Relaxed crystal structures

Pr7Ni3 (P63mc), relaxed in r2SCAN:
{"group": "P6_3mc", "cell": {"a": 9.962, "c": 6.452}, "sites": [["Pr", "2b", "1/3", "2/3", 0], ["Pr", "6c", 0.126, 0.874, 0.2195], ["Pr", "6c", 0.4621, 0.5379, 0.5331], ["Ni", "6c", 0.1886, 0.8114, 0.7714]]}

Sc2Ni (Fd-3m), relaxed in r2SCAN:
{"group": "Fd-3m", "origin": 2, "cell": {"a": 12.064}, "sites": [["Sc", "16c", 0, 0, 0], ["Sc", "48f", 0.4389, 0.125, 0.125], ["Ni", "32e", 0.2096, 0.2096, 0.2096]]}

Y6Ni2Sn (Immm), relaxed in r2SCAN:
{"group": "Immm", "cell": {"a": 9.357, "b": 9.78, "c": 10.154}, "sites": [["Y", "8n", 0.2942, 0.1811, 0], ["Y", "8m", 0.3102, 0, 0.3267], ["Y", "8l", 0, 0.205, 0.2289], ["Ni", "4j", 0.5, 0, 0.1226], ["Ni", "4g", 0, 0.3537, 0], ["Sn", "2c", 0.5, 0.5, 0], ["Sn", "2a", 0, 0, 0]]}

Sc3Ni (Pnma), relaxed in r2SCAN:
{"group": "Pnma", "cell": {"a": 6.28, "b": 8.858, "c": 5.899}, "sites": [["Sc", "4c", 0.0324, 0.25, 0.8781], ["Sc", "8d", 0.1828, 0.0613, 0.312], ["Ni", "4c", 0.9069, 0.25, 0.4627]]}

Y5Ni2 (C2/c), relaxed in r2SCAN:
{"group": "C2/c", "cell": {"a": 16.504, "b": 6.404, "c": 6.835, "beta": 96.01}, "sites": [["Y", "8f", 0.096, 0.106, 0.4184], ["Y", "8f", 0.2148, 0.5644, 0.3148], ["Y", "4e", 0, 0.5643, 0.25], ["Ni", "8f", 0.1102, 0.294, 0.0684]]}

Y3Ni2 (C2/m), relaxed in r2SCAN:
{"group": "C2/m", "cell": {"a": 13.279, "b": 3.672, "c": 9.642, "beta": 105.09}, "sites": [["Y", "4i", 0.1312, 0, 0.9968], ["Y", "4i", 0.4032, 0, 0.3268], ["Y", "4i", 0.1454, 0, 0.3617], ["Ni", "4i", 0.5358, 0, 0.1417], ["Ni", "4i", 0.7433, 0, 0.2208]]}

Y2ThNi2 (C2/m), relaxed in r2SCAN:
{"group": "C2/m", "cell": {"a": 13.689, "b": 3.638, "c": 9.927, "beta": 108.57}, "sites": [["Th", "4i", 0.1298, 0, 1.0024], ["Y", "4i", 0.3989, 0, 0.3302], ["Y", "4i", 0.1443, 0, 0.3666], ["Ni", "4i", 0.5267, 0, 0.143], ["Ni", "4i", 0.7403, 0, 0.2064]]}

Th7Ni3 (P63mc), relaxed in r2SCAN:
{"group": "P6_3mc", "cell": {"a": 9.815, "c": 6.208}, "sites": [["Th", "2b", "1/3", "2/3", 0], ["Th", "6c", 0.1272, 0.8728, 0.1643], ["Th", "6c", 0.4554, 0.5446, 0.4669], ["Ni", "6c", 0.186, 0.814, 0.7307]]}

Y2ThNi2 (Pnnm), relaxed in r2SCAN:
{"group": "Pnnm", "cell": {"a": 12.932, "b": 9.902, "c": 3.642}, "sites": [["Y", "4g", 0.1349, 0.1891, 0], ["Y", "4g", 0.3949, 0.3738, 0], ["Th", "4g", 0.1344, 0.5481, 0], ["Ni", "4g", 0.2685, 0.8784, 0], ["Ni", "4g", 0.4769, 0.8688, 0]]}

Y2ThNi2 (C2/m), relaxed in r2SCAN:
{"group": "C2/m", "cell": {"a": 13.465, "b": 3.648, "c": 9.731, "beta": 106.72}, "sites": [["Y", "4i", 0.13, 0, 0.9947], ["Y", "4i", 0.4034, 0, 0.33], ["Th", "4i", 0.1507, 0, 0.3661], ["Ni", "4i", 0.5363, 0, 0.1465], ["Ni", "4i", 0.7425, 0, 0.2273]]}

Y2ThNi2 (C2/m), relaxed in r2SCAN:
{"group": "C2/m", "cell": {"a": 13.243, "b": 3.718, "c": 9.661, "beta": 106.82}, "sites": [["Y", "4i", 0.1329, 0, 1.0169], ["Th", "4i", 0.3975, 0, 0.3133], ["Y", "4i", 0.1392, 0, 0.3818], ["Ni", "4i", 0.5293, 0, 0.1471], ["Ni", "4i", 0.7449, 0, 0.2485]]}

Y2ThNi2 (Immm), relaxed in r2SCAN:
{"group": "Immm", "cell": {"a": 3.745, "b": 6.272, "c": 9.715}, "sites": [["Y", "4i", 0, 0, 0.3095], ["Th", "2b", 0, 0.5, 0.5], ["Ni", "4g", 0, 0.299, 0]]}
